Relaxed structures: amorphous Ge28Sb12Si8Te52

A learned potential made each cell by melting and quenching, and DFT then relaxed it at 0 K.

A cell of the glass, with its volume free (Ge28Sb12Si8Te52), relaxed in r2SCAN+rVV10:
100
Lattice="14.811 0 0 0 14.811 0 0 0 14.811" pbc="T T T"
Te 6.595 11.297 0.018
Te 0.989 1.79 0.31
Sb 5.241 8.099 0.285
Te 5.453 3.577 0.388
Te 7.694 6.824 0.649
Ge 14.267 10.93 0.886
Si 1.369 7.798 1.052
Ge 4.305 5.721 1.35
Te 13.702 8.371 1.417
Te 4.214 14.51 1.39
Te 1.658 5.35 1.572
Sb 8.862 11.751 1.577
Ge 9.491 2.655 1.676
Te 1.943 11.441 1.7
Te 11.939 1.47 2.077
Te 10.548 5.889 2.068
Te 8.495 0.179 2.304
Sb 9.772 8.933 2.293
Te 12.543 12.338 2.287
Sb 5.948 1.32 2.832
Ge 2.518 9.059 2.756
Sb 13.529 3.547 3.069
Ge 7.759 5.896 3.247
Sb 5.194 8.887 3.207
Te 0.696 14.559 3.724
Te 4.874 6.144 3.916
Sb 11.973 10.088 3.958
Si 11.551 4.885 4.132
Te 2.756 2.757 4.162
Te 8.25 8.327 4.528
Te 6.314 12.021 4.497
Sb 0.014 11.996 4.82
Ge 5.361 14.388 4.784
Te 1.045 8.513 4.856
Ge 2.898 0.176 5.253
Te 12.44 6.914 5.327
Sb 14.606 2.047 5.37
Te 9.76 3.58 5.403
Te 10.551 11.668 5.759
Te 12.148 0.593 6.21
Ge 12.81 12.819 6.537
Te 5.905 2.954 6.598
Si 3.359 3.185 6.58
Te 2.288 12.297 6.588
Ge 2.522 9.652 6.683
Te 4.984 8.892 6.761
Si 6.182 0.438 6.852
Te 8.676 0.206 6.995
Ge 5.643 11.528 7.13
Te 2.816 5.42 7.537
Si 11.915 5.911 7.544
Si 9.806 4.852 7.597
Ge 13.749 9.697 7.745
Te 2.121 1.324 7.786
Te 13.655 4.031 7.774
Te 7.951 6.523 8.023
Te 7.995 11.111 8.408
Ge 12.507 1.734 8.818
Te 1.312 9.009 8.966
Te 13.254 12.027 9.005
Te 5.14 14.395 8.967
Te 12.004 7.886 9.135
Si 8.544 1.03 9.424
Te 10.172 3.118 9.522
Sb 5.358 4.901 9.525
Ge 1.486 3.965 9.587
Ge 6.234 8.991 9.781
Ge 2.164 11.542 9.911
Ge 6.293 1.776 10.247
Ge 7.036 12.67 10.417
Ge 12.702 5.564 10.589
Te 4.204 7.237 10.649
Ge 9.025 6.562 10.697
Te 9.96 14.334 10.854
Te 0.458 6.144 10.977
Te 4.744 10.983 10.97
Te 3.565 3.511 11.395
Te 14.368 2.374 11.459
Te 7.266 4.704 11.767
Te 7.75 8.522 12.107
Te 13.089 9.641 12.085
Te 2.422 14.211 12.133
Ge 1.767 11.623 12.428
Ge 8.128 11.225 12.548
Te 6.347 0.432 12.586
Ge 4.869 5.608 12.849
Te 11.317 6.238 12.865
Si 0.345 0.516 13.024
Ge 14.3 11.575 13.295
Te 13.103 13.884 13.347
Sb 0.74 4.257 13.376
Ge 8.899 14.777 13.401
Te 2.045 8.332 13.534
Te 9.655 2.619 13.781
Ge 3.874 1.444 14.127
Ge 11.621 8.754 14.125
Ge 3.376 10.678 14.111
Te 10.41 11.513 14.06
Ge 12.337 2.214 14.188
Sb 13.036 4.828 14.739

A cell of the glass, with its volume free (Ge28Sb12Si8Te52), relaxed in r2SCAN+rVV10:
100
Lattice="14.7989 0 0 0 14.7989 0 0 0 14.7989" pbc="T T T"
Te 3.835 1.702 0.003
Te 7.911 0.206 0.09
Ge 6.449 7.237 0.139
Ge 0.676 10.082 0.195
Te 1.321 4.89 0.594
Te 9.016 8.048 0.589
Ge 3.486 13.991 0.631
Te 8.412 3.789 0.677
Ge 1.252 2.219 0.881
Te 5.213 11.95 0.99
Ge 10.448 5.523 1.246
Te 13.536 12.436 1.348
Te 12.566 3.31 1.622
Ge 3.296 8.086 1.806
Te 9.523 11.72 1.814
Ge 9.769 14.509 2.076
Te 5.331 4.45 2.449
Ge 2.983 5.682 2.378
Te 5.738 8.699 2.38
Sb 1.905 13.75 2.876
Te 1.444 9.56 2.974
Te 12.224 8.188 3.071
Ge 4.649 1.501 3.246
Ge 14.74 7.234 3.516
Te 1.847 1.716 3.552
Ge 6.419 12.15 3.646
Te 9.151 5.7 3.84
Ge 10.825 3.083 3.857
Te 7.831 14.548 3.976
Te 4.198 13.571 4.552
Si 11.299 6.564 4.742
Te 12.784 11.133 4.751
Te 11.947 0.597 4.875
Te 2.514 5.389 4.948
Si 4.975 4.701 4.965
Te 12.76 4.551 5.155
Te 5.366 2.376 5.711
Te 8.48 10.859 5.893
Sb 14.211 13.381 5.851
Te 6.287 6.449 6.183
Te 0.185 7.81 6.195
Ge 9.053 13.565 6.295
Si 13.072 9.369 6.536
Te 8.712 2.705 6.621
Te 10.981 7.872 6.916
Te 1.42 11.468 6.905
Te 4.818 9.851 7.068
Si 12.286 1.131 7.326
Te 6.649 14.227 7.525
Sb 8.508 5.363 7.645
Sb 3.896 12.79 7.725
Te 14.374 2.516 7.788
Te 2.85 0.837 7.906
Si 7.135 10.426 7.958
Si 12.854 13.784 8.101
Si 10.541 2.298 8.335
Sb 13.157 5.879 8.414
Te 3.468 4.965 8.52
Ge 13.198 10.273 8.764
Te 11.177 12.017 8.776
Ge 4.563 2.634 8.972
Ge 7.088 1.679 9.279
Te 1.973 8.181 9.415
Te 8.025 8.492 9.381
Ge 0.857 1.005 9.618
Te 11.034 4.415 9.649
Ge 4.126 9.592 9.636
Sb 0.759 11.265 9.674
Sb 7.082 12.393 9.712
Ge 14.4 13.714 9.885
Te 9.589 0.735 10.049
Te 7.486 4.604 10.238
Te 12.674 8.121 10.246
Ge 5.143 5.765 10.425
Sb 4.306 12.103 10.598
Te 0.157 5.157 10.816
Ge 5.763 8.172 10.767
Si 4.179 2.404 11.372
Te 6.035 0.732 11.647
Ge 0.329 7.722 11.689
Te 1.784 1.722 11.959
Te 12.977 2.033 12.114
Ge 13.378 13.337 12.118
Te 13.921 10.77 12.374
Te 4.344 4.627 12.629
Te 8.16 10.863 12.626
Te 10.842 13.281 12.719
Ge 9.632 8.364 12.77
Sb 9.679 2.984 13.131
Ge 13.763 4.381 13.153
Te 11.185 5.431 13.167
Sb 5.582 9.338 13.242
Ge 11.849 9.452 13.58
Te 2.088 12.694 13.619
Te 2.801 8.244 14.009
Sb 14.662 14.325 14.263
Sb 11.644 1.375 14.575
Te 13.627 7.909 14.696
Ge 11.471 11.627 14.74
Ge 7.674 12.412 14.768

A cell of the glass, with its volume free (Ge28Sb12Si8Te52), relaxed in r2SCAN+rVV10:
100
Lattice="14.8285 0 0 0 14.8285 0 0 0 14.8285" pbc="T T T"
Sb 2.44 5.079 0.132
Te 13.683 2.987 0.228
Ge 2.332 12.725 0.15
Te 8.358 14.362 0.351
Te 13.716 7.138 0.532
Ge 14.285 0.26 0.72
Ge 6.615 4.543 0.917
Sb 4.66 9.841 1.027
Ge 4.355 3.429 1.098
Te 10.387 8.985 1.791
Ge 6.811 1.034 1.902
Ge 0.608 9.828 2.03
Ge 7.969 8.028 2.142
Te 13.273 11.261 2.19
Ge 0.052 4.213 2.387
Si 12.004 7.107 2.379
Te 10.754 4.921 2.491
Sb 0.77 7.216 2.672
Sb 2.151 13.521 2.705
Si 14.348 13.452 2.904
Te 4.809 6.603 3.144
Te 12.065 1.29 3.301
Te 1.292 2.025 3.333
Sb 7.534 5.576 3.283
Te 10.01 12.886 3.308
Si 3.701 2.754 3.356
Te 2.712 10.828 3.362
Te 5.745 13.866 3.475
Ge 12.771 3.8 3.849
Te 7.114 9.879 3.78
Te 8.735 1.773 4.408
Te 13.368 7.507 4.444
Sb 9.85 10.328 4.509
Si 4.767 1.045 4.65
Si 4.026 4.691 4.692
Ge 8.323 13.955 5.098
Ge 3.222 8.004 5.454
Te 14.162 13.04 5.464
Ge 12.701 0.375 5.685
Si 6.62 2.002 5.722
Te 2.075 5.554 6
Te 9.606 7.047 5.955
Te 6.096 4.428 6.173
Ge 12.533 4.083 6.376
Te 3.003 0.753 6.493
Ge 2.182 12.785 6.529
Te 4.923 12.179 7.007
Te 10.697 14.189 7.031
Te 14.09 2.094 7.092
Te 8.432 11.047 7.154
Te 5.296 7.926 7.268
Te 1.746 9.581 7.344
Te 10.163 3.658 7.58
Te 13.31 6.1 7.847
Te 7.014 0.975 8
Si 4.124 9.974 8.053
Sb 8.698 8.38 8.183
Ge 4.523 1.524 8.674
Sb 13.997 11.115 8.77
Sb 11.436 1.39 9.04
Te 1 13.357 8.981
Sb 4.087 4.369 9.363
Te 11.321 8.564 9.47
Ge 5.812 12.653 9.488
Sb 8.613 12.833 9.527
Te 1.459 3.337 9.565
Ge 10.885 5.405 9.572
Ge 0.657 5.911 9.596
Te 8.129 5.178 10.031
Te 11.906 12.464 10.27
Te 4.582 10.472 10.518
Te 4.342 14.503 10.672
Te 3.299 6.856 10.856
Te 0.509 9.83 10.918
Te 9.478 0.855 11.062
Ge 2.376 12.276 11.145
Te 13.6 1.659 11.239
Si 10.906 10.321 11.247
Te 8.48 10.905 11.602
Te 4.852 3.275 11.846
Ge 11.757 4.375 11.796
Te 14.144 5.711 11.999
Ge 13.859 13.632 12.222
Ge 8.241 5.283 12.595
Ge 11.468 1.697 12.881
Ge 4.14 5.564 12.935
Ge 14.144 11.133 12.938
Sb 0.833 3.424 13.004
Ge 7.026 0.89 13.245
Te 10.504 6.385 13.179
Te 12.006 9.667 13.396
Te 1.454 14.616 13.379
Ge 6.345 6.197 13.883
Te 2.888 8.834 13.856
Te 8.347 3.112 14.206
Te 12.096 14.075 14.221
Te 7.12 8.623 14.473
Ge 1.096 10.579 14.599
Te 4.897 12.311 14.551
Te 4.678 1.105 14.814

A cell of the glass, with its volume free (Ge28Sb12Si8Te52), relaxed in r2SCAN+rVV10:
100
Lattice="14.7817 0 0 0 14.7817 0 0 0 14.7817" pbc="T T T"
Sb 11.544 8.825 0.031
Te 9.38 5.333 0.128
Te 13.601 10.827 0.055
Te 10.167 1.196 0.339
Te 4.99 5.96 0.33
Te 14.674 14.649 0.286
Ge 5.751 11.284 0.678
Te 13.086 4.286 0.844
Sb 2.701 13.778 0.761
Ge 7.98 0.036 1.362
Si 9.007 3.136 1.393
Sb 11.993 12.782 1.386
Te 6.609 2.367 1.534
Te 9.667 11.054 1.569
Te 1.515 7.883 1.881
Sb 1.899 4.113 2.376
Ge 6.482 6.018 2.576
Ge 14.413 9.718 2.6
Ge 9.171 6.184 2.745
Te 12.086 7.92 2.705
Ge 3.711 10.558 2.748
Te 3.004 1.543 2.778
Te 5.132 13.044 2.782
Te 1.455 12.164 2.94
Te 6.692 8.708 3.004
Ge 14.13 3.618 3.134
Ge 7.843 13.069 3.493
Te 9.989 3.73 3.623
Ge 10.764 10.045 3.771
Te 13.707 1.13 3.876
Sb 12.67 11.955 4.136
Te 4.443 5.833 4.399
Te 10.694 13.996 4.687
Ge 1.323 1.019 4.779
Te 7.533 0.721 4.901
Si 5.292 8.141 5.027
Te 12.959 4.963 5.061
Sb 5.111 2.153 5.418
Ge 9.077 8.992 5.356
Te 3.767 10.089 5.4
Ge 2.29 13.568 5.476
Ge 1.657 7.113 5.601
Te 14.558 9.14 5.612
Sb 7.852 5.591 5.818
Te 7.665 11.258 5.923
Te 1.882 3.081 6.372
Ge 0.275 5.22 6.582
Ge 9.487 12.939 6.769
Te 6.566 7.773 7.214
Te 0.289 13.133 7.207
Te 4.246 0.048 7.283
Te 10.174 5.791 7.386
Te 6.638 3.593 7.501
Ge 13.047 7.903 7.605
Sb 9.674 2.225 7.655
Te 10.623 9.224 7.706
Ge 1.287 10.433 7.759
Sb 7.845 14.772 7.815
Te 2.632 7.735 8.055
Te 12.221 1.004 8.224
Sb 11.353 11.931 8.339
Ge 1.618 0.392 8.542
Ge 4.659 5.863 8.514
Te 14.218 5.212 9.092
Te 3.837 11.537 9.327
Ge 8.425 5.797 9.499
Te 14.121 9.513 9.536
Ge 5.083 1.698 9.655
Te 3.139 3.577 9.811
Te 7.632 10.086 9.879
Si 9.186 3.496 9.958
Ge 0.902 7.261 10.127
Si 9.529 11.81 10.204
Ge 2.571 13.603 10.318
Si 12.385 1.345 10.682
Te 8.569 14.1 10.733
Te 4.865 7.029 11.009
Te 0.08 1.665 11.261
Te 7.148 2.498 11.251
Te 10.046 6.867 11.359
Ge 4.384 0.091 11.474
Te 11.185 3.388 11.518
Ge 5.352 10.852 11.516
Te 0.714 12.308 11.622
Ge 6.227 13.217 11.833
Si 4.005 4.807 11.893
Si 8.873 9.003 11.873
Te 10.678 10.741 12.185
Te 11.897 14.109 12.184
Si 14.38 14.317 12.586
Te 1.574 5.341 12.812
Te 13.41 7.338 13.193
Ge 7.155 6.189 13.301
Ge 5.58 3.626 13.48
Te 3.73 1.48 13.594
Sb 1.283 8.071 13.83
Te 7.439 8.811 13.922
Te 3.537 11.511 13.885
Te 7.468 13.013 14.125
Sb 0.755 3.178 14.658

A cell of the glass, with its volume free (Ge28Sb12Si8Te52), relaxed in r2SCAN+rVV10:
100
Lattice="14.7381 0 0 0 14.7381 0 0 0 14.7381" pbc="T T T"
Si 14.54 12.877 0.127
Ge 3.774 11.489 0.29
Te 12.112 3.722 0.384
Te 8.286 11.274 0.502
Te 8.832 0.867 0.567
Te 13.13 10.752 0.569
Ge 10.293 13.263 0.632
Te 6.127 3.357 0.677
Te 0.396 6.275 0.816
Te 13.165 0.125 0.975
Ge 4.696 5.65 1.161
Te 2.991 8.954 1.42
Te 1.903 13.103 1.545
Te 6.59 7.35 1.622
Te 2.342 2.505 1.923
Sb 6.171 14.084 2.078
Ge 6.284 11.393 2.261
Sb 2.344 5.269 2.645
Ge 1.089 10.472 2.716
Te 9.471 4.239 2.857
Sb 11.538 6.191 2.885
Ge 5.104 9.143 3.1
Ge 9.865 1.067 3.42
Te 10.267 8.897 3.438
Te 10.163 12.921 3.436
Te 14.401 8.19 3.884
Ge 12.64 10.299 3.926
Ge 7.855 11.693 4.209
Te 4.321 14.252 4.241
Te 6.007 2.906 4.57
Te 2.989 10.839 4.673
Ge 7.822 4.79 4.865
Ge 7.861 1.042 5.146
Te 12.142 1.316 5.125
Te 12.956 5.33 5.133
Te 0.198 13.595 5.255
Te 4.233 6.519 5.385
Ge 6.908 7.16 5.435
Ge 8.5 9.452 5.42
Ge 6.639 13.549 5.444
Te 2.267 2.571 5.553
Sb 1.724 8.559 6.018
Si 11.514 3.496 6.159
Ge 12.335 13.115 6.511
Si 9.249 3.909 6.569
Te 12.545 10.311 6.656
Ge 2.22 12.467 6.736
Sb 0.063 1.202 6.88
Ge 2.866 4.768 6.881
Ge 9.983 10.344 7.372
Te 8.391 1.804 7.636
Te 5.316 12.515 7.558
Te 9.505 12.975 7.588
Te 0.768 6.049 7.688
Te 11.177 7.135 7.697
Sb 4.358 1.339 7.889
Te 7.162 6.835 8.126
Te 1.09 10.377 8.145
Si 9.297 5.547 8.203
Te 12.328 3.312 8.614
Te 1.952 0.091 8.856
Te 4.127 3.933 9.04
Sb 7.064 10.978 9.14
Te 13.167 13.54 9.094
Ge 13.059 5.941 9.339
Te 4.179 7.903 9.639
Ge 10.462 9.062 9.667
Si 10.799 13.224 9.777
Ge 1.517 8.14 9.962
Sb 9.79 3.986 10.24
Te 5.403 0.325 10.446
Sb 1.206 2.683 10.442
Te 13.015 9.329 10.493
Si 5.01 10.089 10.543
Te 3.443 12.041 10.582
Te 9.468 0.157 11.148
Ge 7.967 12.681 11.12
Te 0.711 5.519 11.347
Te 6.691 2.544 11.462
Te 10.294 11.361 11.478
Ge 9.713 7.481 11.617
Te 13.384 1.702 11.694
Te 11.592 5.618 11.712
Te 7.603 5.819 11.754
Te 0.291 13.06 12.438
Sb 2.703 1.331 12.565
Te 1.486 8.979 12.667
Te 5.759 9.695 12.928
Ge 2.331 11.43 12.884
Ge 4.728 3.152 13.081
Ge 6.805 12.1 13.246
Te 3.927 5.783 13.294
Sb 13.166 8.618 13.277
Ge 10.042 2.674 13.664
Si 1.463 5.039 13.686
Te 10.217 8.517 13.914
Te 5.121 13.962 14.117
Si 13.746 2.068 14.15
Ge 1.311 2.742 14.302
Sb 8.454 4.906 14.46

A cell of the glass, with its volume free (Ge28Sb12Si8Te52), relaxed in r2SCAN+rVV10:
100
Lattice="14.7614 0 0 0 14.7614 0 0 0 14.7614" pbc="T T T"
Ge 10.668 10.925 0.025
Te 5.056 4.246 0.074
Ge 0.453 6.215 0.291
Te 11.85 14.552 0.367
Ge 12.881 12.129 0.519
Te 5.968 0.458 0.65
Ge 5.319 8.135 0.756
Te 10.354 6.238 0.926
Si 14.01 0.893 1.042
Te 8.873 12.503 1.076
Te 13.3 3.265 1.24
Te 1.08 8.758 1.225
Ge 9.923 8.854 1.23
Te 3.072 12.188 1.203
Te 2.294 5.056 1.924
Sb 3.796 9.587 2.478
Te 9.729 2.836 2.586
Te 6.685 6.646 2.577
Ge 12.99 6.892 2.635
Te 14.41 12.091 2.684
Te 11.891 9.39 2.99
Ge 8.295 8.71 3.147
Ge 14.28 14.648 3.236
Sb 10.084 0.072 3.289
Te 2.028 1.012 3.523
Sb 0.031 4.506 3.51
Te 5.363 3.162 3.628
Te 6.487 10.67 3.597
Si 7.83 2.92 4.227
Te 0.254 7.614 4.446
Te 11.539 5.637 4.568
Sb 4.376 14.32 4.699
Sb 4.295 7.25 4.814
Si 12.341 14.635 4.777
Ge 10.09 9.098 5.078
Te 8 0.631 5.243
Te 9.665 11.749 5.217
Te 2.707 12.074 5.282
Sb 1.583 2.886 5.565
Te 8.091 5.015 5.653
Si 5.75 9.261 5.691
Sb 5.273 4.705 6.044
Ge 13.155 6.934 6.121
Te 13.615 10.701 6.242
Te 12.188 1.948 6.251
Ge 11.918 12.724 6.301
Si 11.932 8.92 6.792
Si 4.254 10.725 6.821
Te 4.24 1.305 6.913
Te 2.593 8.326 6.924
Te 6.259 12.601 6.986
Te 7.752 8.684 7.124
Te 0.005 5.606 7.733
Ge 14.558 1.878 7.791
Te 14.681 13.922 7.807
Sb 10.207 0.667 8.048
Ge 8.394 11.251 7.968
Te 10.913 4.891 8.442
Sb 2.879 14.361 8.7
Te 3.212 5.038 8.986
Sb 12.024 13.399 8.961
Ge 4.165 7.596 9.11
Te 10.946 8.979 9.119
Te 3.456 10.986 9.199
Te 6.889 3.094 9.573
Si 13.078 5.612 9.572
Ge 5.425 12.918 9.717
Ge 10.811 2.612 9.766
Te 0.244 9.363 9.845
Ge 13.184 2.074 10.044
Te 1.984 1.686 10.326
Te 6.87 10.684 10.431
Ge 12.989 7.866 10.464
Ge 4.9 4.287 10.835
Ge 2.377 8.178 10.923
Te 8.334 14.448 10.926
Ge 8.94 3.407 11.176
Te 13.937 4.209 11.461
Te 9.62 5.966 11.538
Te 5.902 6.605 11.67
Te 12.913 0.16 11.752
Si 8.306 12.167 11.881
Ge 0.785 14.209 11.951
Te 10.558 11.046 12.175
Te 4.123 13.675 12.243
Te 3.518 9.915 12.59
Ge 5.918 1.038 12.688
Te 1.976 6.069 12.655
Sb 3.731 2.808 12.753
Te 12.694 7.848 13.039
Te 14.315 11.626 13.071
Ge 11.71 5.328 13.31
Te 8.687 2.747 13.686
Ge 4.321 6.528 13.816
Sb 7.997 5.515 13.951
Te 7.282 9.038 14.002
Ge 7.238 11.687 14.019
Ge 1.656 10.595 14.234
Te 1.35 0.405 14.51
Ge 5.154 12.957 14.484
